Relaxed structures from a DFT study of the Ga vacancy at the threading edge (a-type) dislocation in GaN (P63mc)

They can include metastable forms and reference structures, such as a clean host or a free molecule. Learned potentials proposed many of the starting structures, and made any amorphous part.

The defect in the dipole's cell (Ga339N340, charge -3), relaxed in r2SCAN:
679
Lattice="27.1054 0 -0.0001 1.511 27.6512 -0.0001 0 0 10.3674" pbc="T T T"
Ga 19.519 1.545 0.003
Ga 16.19 1.606 0.004
Ga 22.856 1.596 0.005
Ga 26.244 1.748 0.007
Ga 12.822 1.765 0.005
Ga 2.555 1.933 0.008
Ga 9.43 1.944 0.006
Ga 5.997 2.12 0.005
Ga 17.882 4.289 0.003
Ga 21.161 4.276 0.004
Ga 24.463 4.349 0.004
Ga 14.593 4.383 0.002
Ga 0.709 4.506 0.003
Ga 11.264 4.546 0.001
Ga 4.121 4.735 0.01
Ga 7.868 4.754 0.01
Ga 19.521 7.013 0.003
Ga 22.718 7.034 0.004
Ga 16.334 7.076 0.002
Ga 25.909 7.145 0.004
Ga 13.168 7.213 0.001
Ga 1.944 7.353 0.006
Ga 10.043 7.405 0.005
Ga 17.974 9.812 0
Ga 21.072 9.776 0.002
Ga 24.163 9.851 0.007
Ga 14.913 9.95 0.002
Ga 27.191 10.048 0.01
Ga 11.898 10.137 0.006
Ga 3.009 10.381 0.007
Ga 8.97 10.422 0.005
Ga 22.576 12.569 -0.001
Ga 25.582 12.77 0.006
Ga 1.437 13.066 0.009
Ga 10.531 13.131 0.006
Ga 4.448 13.272 0.011
Ga 7.515 13.293 0.01
Ga 26.968 15.778 0.007
Ga 12.092 15.871 0.001
Ga 2.888 15.98 0.013
Ga 9.052 16.02 0.01
Ga 5.968 16.061 0.013
Ga 19.683 18.143 0.015
Ga 25.308 18.484 0.016
Ga 1.259 18.687 0.016
Ga 10.636 18.749 0.006
Ga 4.373 18.798 0.014
Ga 7.51 18.818 0.011
Ga 26.485 21.331 0.008
Ga 2.651 21.49 0.012
Ga 9.126 21.541 0.005
Ga 5.895 21.558 0.009
Ga 17.555 23.864 0.009
Ga 24.526 23.897 0.007
Ga 27.941 24.096 0.008
Ga 4.197 24.242 0.008
Ga 10.82 24.221 0.002
Ga 7.511 24.283 0.006
Ga 19.345 26.48 0.001
Ga 22.713 26.485 0.003
Ga 15.949 26.65 0.005
Ga 26.132 26.655 0.008
Ga 2.44 26.839 0.008
Ga 12.563 26.831 0.004
Ga 5.836 26.991 0.006
Ga 9.181 26.988 0.005
Ga 18.993 21.066 0.057
N 22.427 18.114 1.835
N 17.974 9.806 1.945
N 21.078 9.768 1.945
N 24.174 9.848 1.95
N 14.902 9.949 1.949
N 3.034 10.379 1.936
N 8.94 10.422 1.935
N 5.986 10.654 1.914
N 19.523 12.54 1.925
N 22.579 12.561 1.932
N 16.496 12.693 1.932
N 25.58 12.776 1.944
N 13.505 12.915 1.944
N 1.434 13.072 1.948
N 10.529 13.138 1.945
N 4.436 13.297 1.942
N 7.523 13.317 1.941
N 21.045 15.239 1.892
N 18.038 15.401 1.896
N 24.011 15.481 1.926
N 15.079 15.685 1.931
N 26.967 15.791 1.948
N 12.083 15.882 1.943
N 9.054 16.033 1.949
N 19.607 18.086 1.886
N 16.694 18.439 1.894
N 13.685 18.621 1.935
N 10.621 18.758 1.949
N 23.257 21.13 1.918
N 18.662 21.191 1.902
N 15.514 21.293 1.924
N 12.318 21.448 1.948
N 19.523 1.532 1.969
N 16.191 1.591 1.97
N 22.86 1.573 1.971
N 26.251 1.724 1.972
N 12.811 1.756 1.97
N 2.562 1.912 1.975
N 9.418 1.93 1.974
N 5.994 2.091 1.982
N 17.882 4.277 1.965
N 21.166 4.261 1.966
N 24.474 4.332 1.968
N 14.584 4.373 1.968
N 0.731 4.494 1.972
N 11.238 4.54 1.972
N 4.168 4.71 1.981
N 7.816 4.731 1.982
N 19.524 7.003 1.958
N 22.735 7.024 1.96
N 16.321 7.07 1.959
N 25.957 7.139 1.963
N 13.117 7.212 1.962
N 2.093 7.361 1.963
N 9.889 7.416 1.962
N 5.21 7.8 1.963
N 6.779 7.811 1.964
N 11.875 10.146 1.951
N 27.211 10.053 1.953
N 2.882 15.995 1.951
N 5.966 16.071 1.952
N 25.326 18.505 1.951
N 1.268 18.699 1.955
N 4.376 18.803 1.957
N 7.507 18.822 1.955
N 26.526 21.333 1.955
N 2.667 21.484 1.962
N 9.113 21.539 1.958
N 5.896 21.553 1.962
N 21.046 23.652 1.977
N 17.489 23.917 1.961
N 24.55 23.874 1.973
N 14.131 24.064 1.958
N 27.959 24.078 1.968
N 4.202 24.226 1.968
N 10.805 24.214 1.963
N 7.507 24.272 1.967
N 19.351 26.468 1.972
N 22.718 26.461 1.974
N 26.141 26.629 1.972
N 15.927 26.655 1.967
N 2.446 26.815 1.971
N 12.549 26.82 1.967
N 5.833 26.971 1.974
N 9.178 26.972 1.972
Ga 20.983 17.063 2.528
Ga 18.098 17.275 2.522
Ga 17.13 20.262 2.508
Ga 17.851 0.662 2.596
Ga 21.191 0.658 2.597
Ga 14.469 0.827 2.598
Ga 24.581 0.812 2.599
Ga 0.887 0.997 2.601
Ga 11.086 1.001 2.599
Ga 4.309 1.171 2.599
Ga 7.682 1.172 2.597
Ga 16.218 3.433 2.598
Ga 19.52 3.373 2.598
Ga 22.829 3.415 2.599
Ga 12.88 3.589 2.599
Ga 26.183 3.56 2.601
Ga 2.482 3.75 2.605
Ga 9.499 3.77 2.604
Ga 5.995 3.968 2.605
Ga 17.908 6.119 2.597
Ga 21.134 6.103 2.598
Ga 14.686 6.216 2.597
Ga 24.372 6.173 2.599
Ga 0.528 6.33 2.6
Ga 11.449 6.38 2.598
Ga 3.817 6.534 2.602
Ga 8.175 6.557 2.603
Ga 19.518 8.847 2.595
Ga 16.401 8.916 2.597
Ga 22.648 8.867 2.598
Ga 25.756 8.979 2.604
Ga 13.324 9.059 2.6
Ga 1.698 9.19 2.607
Ga 10.292 9.252 2.605
Ga 4.609 9.558 2.602
Ga 7.377 9.575 2.601
Ga 17.976 11.65 2.587
Ga 21.055 11.609 2.588
Ga 24.131 11.688 2.598
Ga 14.946 11.802 2.592
Ga 27.145 11.904 2.601
Ga 11.949 12.004 2.597
Ga 3.001 12.205 2.604
Ga 8.974 12.247 2.602
Ga 5.985 12.413 2.604
Ga 19.503 14.378 2.566
Ga 22.571 14.392 2.585
Ga 16.504 14.547 2.576
Ga 25.564 14.622 2.595
Ga 13.534 14.776 2.588
Ga 1.423 14.911 2.603
Ga 10.534 14.976 2.597
Ga 4.439 15.106 2.606
Ga 7.506 15.126 2.604
Ga 23.951 17.311 2.606
Ga 15.162 17.55 2.578
Ga 26.899 17.635 2.606
Ga 12.13 17.726 2.59
Ga 2.843 17.822 2.606
Ga 5.948 17.896 2.603
Ga 9.057 17.861 2.599
Ga 22.047 19.787 2.646
Ga 24.978 20.314 2.624
Ga 13.899 20.457 2.571
Ga 28.187 20.524 2.595
Ga 4.299 20.632 2.598
Ga 10.704 20.59 2.589
Ga 7.506 20.653 2.596
Ga 19.155 22.849 2.579
Ga 22.858 22.905 2.604
Ga 15.784 23.096 2.57
Ga 26.305 23.146 2.598
Ga 2.559 23.311 2.598
Ga 12.444 23.274 2.584
Ga 5.866 23.385 2.597
Ga 9.15 23.371 2.593
Ga 21.024 25.522 2.594
Ga 17.593 25.713 2.593
Ga 24.461 25.705 2.594
Ga 14.211 25.887 2.59
Ga 27.882 25.905 2.598
Ga 10.841 26.05 2.594
Ga 4.168 26.062 2.598
Ga 7.508 26.111 2.596
N 21.056 17.009 4.443
N 18.005 17.184 4.446
N 22.529 19.742 4.365
N 11.53 6.367 4.549
N 3.563 6.492 4.532
N 8.435 6.514 4.532
N 19.515 8.835 4.54
N 16.4 8.9 4.541
N 22.644 8.855 4.542
N 13.336 9.038 4.542
N 25.744 8.962 4.544
N 1.665 9.164 4.542
N 10.33 9.225 4.542
N 4.538 9.541 4.515
N 7.452 9.558 4.515
N 17.965 11.622 4.527
N 21.056 11.583 4.527
N 24.144 11.661 4.536
N 14.93 11.771 4.533
N 27.165 11.87 4.541
N 11.938 11.976 4.54
N 3.004 12.193 4.536
N 8.977 12.236 4.534
N 5.988 12.373 4.525
N 19.496 14.339 4.501
N 22.592 14.352 4.514
N 16.474 14.501 4.514
N 25.609 14.57 4.531
N 13.508 14.741 4.532
N 1.447 14.888 4.542
N 10.518 14.957 4.539
N 4.453 15.083 4.54
N 7.498 15.104 4.539
N 24.037 17.225 4.522
N 15.12 17.511 4.521
N 26.939 17.609 4.543
N 12.104 17.705 4.536
N 2.865 17.806 4.548
N 9.043 17.847 4.544
N 5.951 17.885 4.547
N 16.909 20.255 4.454
N 1.154 20.529 4.55
N 13.828 20.454 4.532
N 10.678 20.59 4.545
N 19.156 23.001 4.536
N 15.756 23.15 4.547
N 17.846 0.7 4.563
N 21.196 0.694 4.564
N 14.464 0.865 4.561
N 24.587 0.853 4.563
N 0.891 1.036 4.565
N 11.08 1.036 4.563
N 4.315 1.21 4.57
N 7.674 1.21 4.569
N 19.52 3.394 4.559
N 22.829 3.438 4.56
N 16.216 3.455 4.559
N 12.884 3.609 4.56
N 26.179 3.584 4.561
N 2.472 3.768 4.569
N 9.509 3.784 4.569
N 5.995 4.031 4.582
N 17.911 6.123 4.551
N 21.128 6.108 4.551
N 14.707 6.216 4.551
N 24.35 6.177 4.552
N 0.45 6.321 4.55
N 25.162 20.348 4.558
N 4.321 20.636 4.553
N 7.503 20.656 4.551
N 22.891 22.956 4.572
N 26.333 23.2 4.564
N 2.573 23.342 4.562
N 12.425 23.302 4.551
N 5.868 23.406 4.559
N 9.141 23.391 4.556
N 21.031 25.57 4.57
N 17.587 25.773 4.56
N 24.474 25.76 4.561
N 14.197 25.934 4.556
N 27.894 25.956 4.562
N 4.176 26.099 4.564
N 7.506 26.139 4.562
N 10.829 26.085 4.56
N 19.887 19.894 4.901
Ga 19.585 18.095 5.012
Ga 18.585 21.137 5.011
Ga 4.884 7.718 5.098
Ga 7.11 7.734 5.099
Ga 16.737 18.435 5.141
Ga 19.519 1.544 5.187
Ga 16.19 1.606 5.187
Ga 22.855 1.593 5.189
Ga 26.245 1.75 5.19
Ga 12.819 1.771 5.189
Ga 2.556 1.936 5.191
Ga 9.428 1.947 5.19
Ga 5.997 2.122 5.188
Ga 17.882 4.288 5.187
Ga 21.16 4.275 5.188
Ga 24.462 4.348 5.188
Ga 14.593 4.383 5.186
Ga 0.709 4.506 5.187
Ga 11.263 4.547 5.185
Ga 4.122 4.736 5.193
Ga 7.867 4.755 5.193
Ga 19.521 7.012 5.186
Ga 22.718 7.033 5.188
Ga 16.334 7.075 5.186
Ga 25.909 7.143 5.188
Ga 13.167 7.211 5.185
Ga 1.945 7.352 5.19
Ga 10.043 7.406 5.188
Ga 17.974 9.81 5.184
Ga 21.072 9.774 5.185
Ga 24.163 9.849 5.191
Ga 14.91 9.945 5.186
Ga 27.193 10.043 5.193
Ga 11.897 10.136 5.189
Ga 3.009 10.38 5.19
Ga 8.969 10.421 5.189
Ga 5.989 10.58 5.18
Ga 19.518 12.553 5.174
Ga 22.575 12.566 5.183
Ga 16.494 12.693 5.177
Ga 25.588 12.758 5.189
Ga 13.506 12.904 5.181
Ga 1.438 13.063 5.191
Ga 10.53 13.13 5.189
Ga 4.449 13.271 5.194
Ga 7.515 13.292 5.194
Ga 21.034 15.278 5.159
Ga 18.041 15.423 5.159
Ga 24.025 15.446 5.182
Ga 15.087 15.675 5.166
Ga 26.969 15.776 5.187
Ga 12.086 15.869 5.184
Ga 2.89 15.979 5.196
Ga 9.05 16.019 5.193
Ga 5.968 16.06 5.196
Ga 22.425 18.105 5.178
Ga 25.316 18.498 5.169
Ga 13.7 18.612 5.175
Ga 1.271 18.691 5.195
Ga 4.379 18.799 5.196
Ga 7.509 18.818 5.194
Ga 10.625 18.75 5.188
Ga 23.379 21.117 5.184
Ga 15.494 21.294 5.166
Ga 26.608 21.362 5.203
Ga 2.692 21.497 5.194
Ga 9.115 21.544 5.189
Ga 12.315 21.451 5.181
Ga 5.904 21.561 5.193
Ga 21.002 23.647 5.187
Ga 17.516 23.912 5.188
Ga 24.544 23.908 5.19
Ga 14.144 24.081 5.179
Ga 27.959 24.116 5.192
Ga 4.204 24.249 5.191
Ga 10.811 24.229 5.185
Ga 7.511 24.287 5.19
Ga 19.343 26.477 5.183
Ga 22.71 26.474 5.185
Ga 15.938 26.666 5.189
Ga 26.135 26.659 5.19
Ga 2.445 26.846 5.192
Ga 12.556 26.839 5.188
Ga 5.838 26.995 5.19
Ga 9.179 26.993 5.188
Ga 19.984 19.977 6.865
N 19.587 18.034 6.983
N 18.518 21.226 7.037
N 17.881 4.277 7.149
N 21.165 4.262 7.15
N 19.524 7.004 7.142
N 22.734 7.025 7.144
N 16.321 7.071 7.143
N 25.957 7.14 7.147
N 13.118 7.213 7.146
N 2.093 7.36 7.147
N 9.89 7.416 7.146
N 5.211 7.799 7.148
N 6.78 7.811 7.148
N 17.975 9.809 7.129
N 21.078 9.771 7.129
N 24.173 9.85 7.134
N 14.903 9.95 7.133
N 27.213 10.05 7.137
N 11.876 10.146 7.135
N 3.035 10.378 7.12
N 8.941 10.421 7.119
N 5.987 10.653 7.097
N 19.525 12.55 7.108
N 22.577 12.567 7.117
N 16.499 12.697 7.118
N 25.585 12.768 7.129
N 13.506 12.915 7.127
N 1.436 13.068 7.131
N 10.53 13.137 7.129
N 4.438 13.296 7.126
N 7.525 13.317 7.125
N 21.046 15.272 7.077
N 18.041 15.42 7.092
N 24.029 15.46 7.114
N 15.08 15.685 7.111
N 26.976 15.784 7.131
N 12.084 15.881 7.127
N 2.887 15.992 7.135
N 9.056 16.033 7.132
N 5.969 16.071 7.136
N 22.482 18.13 7.092
N 16.699 18.452 7.087
N 25.368 18.502 7.117
N 13.682 18.623 7.118
N 1.29 18.701 7.138
N 4.386 18.804 7.141
N 7.51 18.823 7.139
N 10.621 18.759 7.133
N 23.478 21.167 7.127
N 15.48 21.299 7.124
N 2.695 21.49 7.148
N 9.112 21.541 7.143
N 12.306 21.451 7.135
N 5.905 21.555 7.147
N 17.491 23.912 7.149
N 14.126 24.069 7.141
N 10.804 24.216 7.147
N 19.523 1.531 7.153
N 16.191 1.59 7.154
N 22.86 1.574 7.155
N 26.253 1.728 7.156
N 12.812 1.755 7.154
N 2.563 1.914 7.159
N 9.419 1.931 7.158
N 5.995 2.092 7.166
N 24.474 4.333 7.152
N 14.584 4.373 7.151
N 0.732 4.495 7.156
N 11.239 4.54 7.156
N 4.168 4.711 7.165
N 7.816 4.731 7.165
N 26.609 21.352 7.157
N 21.043 23.636 7.158
N 24.574 23.903 7.154
N 27.97 24.09 7.153
N 4.207 24.23 7.153
N 7.509 24.274 7.151
N 19.351 26.464 7.155
N 22.72 26.461 7.156
N 26.147 26.639 7.155
N 15.929 26.652 7.153
N 2.45 26.82 7.155
N 12.548 26.822 7.152
N 5.834 26.973 7.158
N 9.178 26.974 7.156
Ga 19.512 14.39 7.749
Ga 21.012 17.102 7.725
Ga 18.094 17.28 7.737
Ga 22.068 19.965 7.71
Ga 17.851 0.661 7.779
Ga 21.19 0.659 7.779
Ga 14.47 0.825 7.783
Ga 24.583 0.818 7.783
Ga 0.888 1 7.786
Ga 11.086 1.002 7.784
Ga 4.31 1.172 7.783
Ga 7.682 1.173 7.782
Ga 16.218 3.433 7.781
Ga 19.52 3.373 7.781
Ga 22.829 3.416 7.782
Ga 12.881 3.589 7.783
Ga 26.184 3.562 7.784
Ga 2.483 3.752 7.789
Ga 9.499 3.77 7.788
Ga 5.996 3.969 7.789
Ga 17.908 6.12 7.781
Ga 21.133 6.104 7.781
Ga 14.686 6.216 7.781
Ga 24.372 6.174 7.783
Ga 0.528 6.331 7.784
Ga 11.449 6.38 7.782
Ga 3.817 6.534 7.786
Ga 8.176 6.557 7.786
Ga 19.518 8.849 7.779
Ga 16.402 8.918 7.781
Ga 22.647 8.868 7.782
Ga 25.756 8.979 7.787
Ga 13.325 9.06 7.784
Ga 1.699 9.188 7.792
Ga 10.293 9.252 7.789
Ga 4.609 9.558 7.786
Ga 7.378 9.575 7.785
Ga 21.054 11.612 7.772
Ga 17.98 11.654 7.771
Ga 24.129 11.69 7.781
Ga 14.948 11.804 7.776
Ga 27.149 11.899 7.786
Ga 11.95 12.004 7.78
Ga 3.004 12.203 7.788
Ga 8.975 12.246 7.785
Ga 5.987 12.412 7.788
Ga 22.569 14.401 7.764
Ga 16.506 14.55 7.761
Ga 25.577 14.611 7.781
Ga 13.535 14.776 7.771
Ga 1.431 14.906 7.785
Ga 10.536 14.975 7.781
Ga 4.444 15.104 7.79
Ga 7.509 15.125 7.788
Ga 23.999 17.297 7.754
Ga 15.159 17.547 7.752
Ga 26.923 17.63 7.779
Ga 12.129 17.725 7.775
Ga 2.856 17.819 7.788
Ga 5.953 17.894 7.787
Ga 9.059 17.86 7.783
Ga 17.04 20.273 7.768
Ga 25.076 20.316 7.773
Ga 1.124 20.523 7.791
Ga 13.874 20.455 7.767
Ga 4.313 20.632 7.786
Ga 10.699 20.59 7.777
Ga 7.509 20.653 7.783
Ga 19.142 22.859 7.78
Ga 22.899 22.907 7.763
Ga 15.774 23.106 7.758
Ga 26.317 23.157 7.779
Ga 2.565 23.315 7.781
Ga 12.441 23.277 7.771
Ga 5.869 23.387 7.781
Ga 9.15 23.373 7.778
Ga 21.027 25.517 7.769
Ga 17.596 25.712 7.783
Ga 24.469 25.719 7.78
Ga 14.209 25.89 7.778
Ga 27.886 25.912 7.784
Ga 4.17 26.064 7.783
Ga 7.509 26.113 7.781
Ga 10.841 26.051 7.779
N 21.046 17 9.634
N 17.846 0.701 9.746
N 21.199 0.7 9.747
N 14.468 0.855 9.746
N 24.586 0.85 9.747
N 0.889 1.031 9.75
N 11.083 1.03 9.748
N 19.519 3.395 9.743
N 22.83 3.44 9.743
N 16.216 3.455 9.743
N 12.886 3.605 9.744
N 26.179 3.583 9.745
N 17.911 6.124 9.734
N 21.128 6.109 9.735
N 14.708 6.216 9.734
N 24.35 6.178 9.736
N 0.45 6.321 9.734
N 11.531 6.367 9.733
N 3.562 6.492 9.716
N 8.436 6.514 9.716
N 19.515 8.837 9.724
N 16.401 8.902 9.724
N 22.645 8.856 9.726
N 13.339 9.041 9.726
N 25.744 8.964 9.728
N 1.663 9.166 9.727
N 10.331 9.226 9.726
N 4.538 9.542 9.699
N 7.452 9.559 9.698
N 17.967 11.625 9.71
N 21.057 11.586 9.711
N 24.144 11.665 9.719
N 14.937 11.78 9.718
N 27.16 11.879 9.727
N 11.941 11.978 9.724
N 3.002 12.195 9.72
N 8.978 12.237 9.718
N 5.988 12.374 9.708
N 19.501 14.339 9.679
N 22.594 14.357 9.694
N 16.494 14.524 9.698
N 25.594 14.592 9.72
N 13.517 14.745 9.716
N 1.443 14.891 9.725
N 10.523 14.959 9.723
N 4.451 15.085 9.724
N 7.499 15.106 9.723
N 18.108 17.249 9.663
N 24.01 17.278 9.685
N 15.152 17.512 9.696
N 26.921 17.615 9.727
N 12.122 17.708 9.721
N 2.856 17.808 9.732
N 9.05 17.849 9.729
N 5.949 17.887 9.732
N 21.85 19.875 9.677
N 17.151 20.243 9.715
N 24.948 20.309 9.737
N 13.906 20.451 9.724
N 28.186 20.524 9.748
N 4.298 20.636 9.741
N 10.703 20.591 9.733
N 7.504 20.656 9.738
N 19.236 22.96 9.736
N 22.864 22.963 9.736
N 15.789 23.132 9.726
N 26.303 23.177 9.747
N 2.56 23.334 9.745
N 12.44 23.295 9.735
N 5.865 23.403 9.743
N 9.145 23.388 9.74
N 21.037 25.592 9.747
N 17.604 25.744 9.747
N 24.47 25.755 9.749
N 14.206 25.92 9.742
N 27.887 25.942 9.748
N 4.173 26.094 9.749
N 7.507 26.136 9.746
N 10.833 26.079 9.745
N 4.314 1.207 9.754
N 7.675 1.207 9.753
N 2.472 3.767 9.753
N 9.511 3.782 9.753
N 5.995 4.029 9.766
N 20.335 19.862 9.818
Ga 4.883 7.718 10.282
Ga 7.11 7.734 10.282
Ga 21.035 15.27 10.343
Ga 18.068 15.45 10.338
Ga 22.408 18.114 10.302
Ga 16.769 18.423 10.336
Ga 5.989 10.58 10.364
Ga 19.519 12.554 10.358
Ga 16.502 12.707 10.36
Ga 13.508 12.906 10.366
Ga 24.007 15.474 10.362
Ga 15.095 15.677 10.355
Ga 13.727 18.608 10.361
Ga 23.18 21.114 10.36
Ga 15.626 21.272 10.356
Ga 12.36 21.443 10.365
Ga 21.022 23.691 10.364
Ga 14.166 24.062 10.365
